Relaxed structures from a DFT study of ZnEt2 adsorbed on chlorinated rutile TiO2(110), with 2.6 terminal Cl and 2.6 bridging Cl per nm²

They can include metastable forms and reference structures, such as a clean host or a free molecule. Learned potentials proposed many of the starting structures, and made any amorphous part.

A slab (C4Cl6H22O75Ti36Zn, net moment 2 μB), relaxed in r2SCAN+rVV10 with the first 54 atoms held:
144
Lattice="10.9719 0 0 3.3121 10.4601 0 0 0 35" pbc="T T F"
H 0.694 0.504 5
H 3.074 2.247 5
H 5.455 3.991 5
H 7.835 5.734 5
H 10.216 7.477 5
H 12.597 9.221 5
H 6.2 1.511 5.433
O 2.484 1.582 5.391
O 4.865 3.325 5.391
H 8.581 3.255 5.433
H 10.962 4.998 5.433
O 7.245 5.068 5.391
H 2.371 6.741 5.433
O 9.626 6.812 5.391
H 4.751 8.485 5.433
O 12.007 8.555 5.391
H 7.132 10.228 5.433
O 3.415 10.299 5.391
O 6.676 0.872 6.001
O 9.057 2.615 6.001
O 11.438 4.358 6.001
O 2.846 6.102 6.001
O 5.227 7.845 6.001
O 7.608 9.588 6.001
Ti 0 0 7.27
Ti 5.486 0 7.27
O 9.032 0.152 7.27
O 4.321 1.591 7.27
Ti 2.381 1.743 7.27
Ti 7.867 1.743 7.27
O 11.413 1.895 7.27
O 6.701 3.335 7.27
Ti 4.761 3.487 7.27
Ti 10.247 3.487 7.27
O 2.821 3.639 7.27
O 9.082 5.078 7.27
Ti 1.656 5.23 7.27
Ti 7.142 5.23 7.27
O 5.202 5.382 7.27
O 11.463 6.821 7.27
Ti 4.037 6.973 7.27
Ti 9.523 6.973 7.27
O 7.583 7.125 7.27
O 2.871 8.565 7.27
Ti 6.417 8.717 7.27
Ti 11.903 8.717 7.27
O 9.963 8.869 7.27
O 5.252 10.308 7.27
O 6.676 0.872 8.538
O 9.057 2.615 8.538
O 11.438 4.358 8.538
O 2.846 6.102 8.538
O 5.227 7.845 8.538
O 7.608 9.588 8.538
O 0.03 0.012 9.295
O 2.413 1.746 9.331
O 4.761 3.462 9.319
O 7.163 5.228 9.304
O 9.54 6.974 9.316
O 11.895 8.7 9.3
Ti 5.969 4.353 10.426
Ti 13.089 9.576 10.381
Ti 1.245 0.886 10.493
Ti 6.687 0.861 10.532
Ti 9.069 2.618 10.525
Ti 11.445 4.343 10.506
O 9.5 4.5 10.549
Ti 2.859 6.106 10.487
Ti 8.386 6.136 10.545
O 3.291 8.002 10.527
Ti 7.617 9.587 10.497
O 8.634 0.708 10.555
O 4.75 1.022 10.583
O 11.007 2.443 10.558
Ti 3.592 2.624 10.59
O 7.127 2.764 10.563
O 2.425 4.197 10.564
O 4.807 5.939 10.55
O 11.89 6.256 10.558
O 7.173 7.682 10.568
Ti 5.23 7.836 10.617
Ti 10.669 7.791 10.59
O 9.563 9.435 10.571
O 5.674 9.741 10.559
O 7.168 5.196 11.821
O 11.931 8.743 11.833
O 3.314 10.421 11.825
O 2.388 1.723 11.889
O 4.796 3.483 11.882
O 9.528 6.971 11.858
O 11.419 4.363 12.509
O 2.871 6.15 12.502
O 7.592 9.579 12.542
O 6.717 0.892 12.621
O 9.065 2.616 12.622
O 5.19 7.847 12.603
Ti 7.174 5.209 13.59
Ti 11.881 8.776 13.606
Ti 3.326 10.421 13.591
Ti 7.887 1.753 13.704
Ti 4.796 3.475 13.747
Ti 12.557 5.373 13.704
Ti 2.381 1.734 13.779
O 11.393 1.861 13.82
O 5.259 5.397 13.81
Ti 6.455 8.749 13.781
O 9.062 0.147 13.938
O 4.324 1.599 13.904
O 6.735 3.357 13.926
O 2.856 3.606 13.858
Ti 10.418 3.554 13.904
O 9.094 5.094 13.897
Ti 3.961 6.867 13.875
O 11.46 6.891 13.874
O 7.567 7.083 13.871
O 9.987 8.879 13.881
O 5.211 10.295 13.904
Ti 8.685 10.379 13.938
O 2.829 8.573 13.951
Ti 9.475 6.983 14.058
O 11.606 4.365 15.028
O 2.83 5.956 15.019
O 7.573 9.549 15.027
Cl 6.67 0.82 15.7
Cl 9.15 2.68 15.705
Cl 5.22 7.803 15.705
Zn 2.549 4.061 16.02
Cl 2.105 1.817 16.297
Cl 4.8 3.828 16.302
Cl 9.51 6.983 16.289
H 12.633 7.629 16.478
H 12.433 5.18 17.236
H 13.575 8.772 17.445
C 12.902 7.915 17.499
H 3.54 6.494 17.738
H 11.987 8.228 18.007
C 2.588 6.744 18.218
C 12.682 5.502 18.278
H 11.683 5.761 18.646
H 3.296 4.091 18.78
H 1.665 3.477 19.082
C 2.292 4.369 19.112
H 2.833 7.034 19.245
H 2.374 4.686 20.153
